Relaxed structures from a DFT study of the gas-phase reaction Si(CH3)3(N(CH3)2) + Si(NH2)(OSiH3)3 → Si(CH3)3(NHSi(OSiH3)3) + HN(CH3)2; second reactant: a molecular model of an amino group on oxide, surface modeled: silicon oxynitride

They can include metastable forms and fragments. Learned potentials proposed many of the starting structures.

The products' complex (5 C, 26 H, 2 N, 3 O and 5 Si atoms, singlet), relaxed in ωB97X-D3(BJ):
41
pbc="F F F"
C 2.19 -2.274 -1.321
H 2.497 -1.345 -1.823
H 1.208 -2.561 -1.725
H 2.912 -3.074 -1.58
N 2.071 -2.047 0.116
C 1.687 -3.246 0.851
H 2.362 -4.107 0.674
H 0.671 -3.547 0.548
H 1.666 -3.032 1.93
Si -0.966 0.475 1.622
C -0.614 2.239 2.139
H 0.463 2.391 2.314
H -0.935 2.954 1.365
H -1.152 2.492 3.068
C -0.378 -0.698 2.957
H -0.599 -1.744 2.688
H -0.874 -0.485 3.917
H 0.71 -0.608 3.112
C -2.804 0.272 1.352
H -3.149 0.915 0.527
H -3.371 0.545 2.257
H -3.051 -0.77 1.095
N -0.088 0.058 0.183
H 0.628 -0.671 0.282
H 2.945 -1.684 0.477
Si -0.238 0.702 -1.367
O -0.728 -0.403 -2.463
Si -1.819 -1.621 -2.332
H -1.308 -2.687 -1.428
H -3.11 -1.122 -1.793
H -2.031 -2.195 -3.683
O 1.185 1.285 -1.93
Si 2.458 1.908 -1.101
H 2.003 2.767 0.021
H 3.271 2.712 -2.045
H 3.301 0.813 -0.55
O -1.331 1.91 -1.314
Si -1.399 3.504 -1.682
H -2.413 4.137 -0.804
H -1.79 3.69 -3.102
H -0.08 4.149 -1.452

The reactants' complex (5 C, 26 H, 2 N, 3 O and 5 Si atoms, singlet), relaxed in ωB97X-D3(BJ):
41
pbc="F F F"
C 0.096 -2.177 -2.291
H 0.947 -1.722 -2.819
H -0.578 -2.621 -3.051
H 0.489 -3.004 -1.672
N -0.575 -1.189 -1.457
C -1.696 -1.766 -0.732
H -1.349 -2.589 -0.081
H -2.169 -1.011 -0.089
H -2.476 -2.178 -1.404
Si -0.717 0.433 -2.104
C -1.651 1.484 -0.875
H -2.724 1.238 -0.853
H -1.256 1.376 0.146
H -1.562 2.544 -1.163
C 1 1.118 -2.373
H 1.572 0.538 -3.115
H 0.928 2.151 -2.75
H 1.57 1.141 -1.433
C -1.639 0.421 -3.737
H -2.65 -0.003 -3.62
H -1.748 1.443 -4.136
H -1.108 -0.177 -4.495
N 1.542 -0.984 0.779
H 2.491 -1.233 0.548
H 0.909 -1.104 -0.012
Si 1.241 0.321 1.816
O 2.212 0.185 3.121
Si 2.631 -1.117 4.029
H 1.43 -1.941 4.331
H 3.624 -1.955 3.309
H 3.227 -0.627 5.295
O 1.502 1.787 1.166
Si 0.962 3.331 1.219
H -0.356 3.408 1.899
H 1.941 4.177 1.949
H 0.829 3.834 -0.171
O -0.33 0.284 2.251
Si -1.39 -0.73 2.979
H -1.348 -0.533 4.451
H -1.072 -2.146 2.666
H -2.75 -0.407 2.48
